Relaxed crystal structures

LaY3Sc4O12 (Pm), relaxed in r2SCAN:
{"group": "Pm", "cell": {"a": 5.485, "b": 7.959, "c": 5.741, "beta": 90.03}, "sites": [["La", "1a", -0.0026, 0, -0.0031], ["Y", "1a", 0.4645, 0, 0.5071], ["Y", "1b", 0.5029, 0.5, 0.3874], ["Y", "1b", 0.9655, 0.5, 0.8802], ["Sc", "2c", 0.4833, 0.255, 0.9462], ["Sc", "2c", 0.9872, 0.2538, 0.4437], ["O", "1a", 0.5825, 0, 0.8931], ["O", "1a", 0.8588, 0, 0.4116], ["O", "1b", 0.115, 0.5, 0.5], ["O", "1b", 0.3539, 0.5, 0.0059], ["O", "2c", 0.1847, 0.1944, 0.7431], ["O", "2c", 0.3008, 0.1888, 0.2579], ["O", "2c", 0.6844, 0.3206, 0.645], ["O", "2c", 0.7941, 0.3178, 0.139]]}
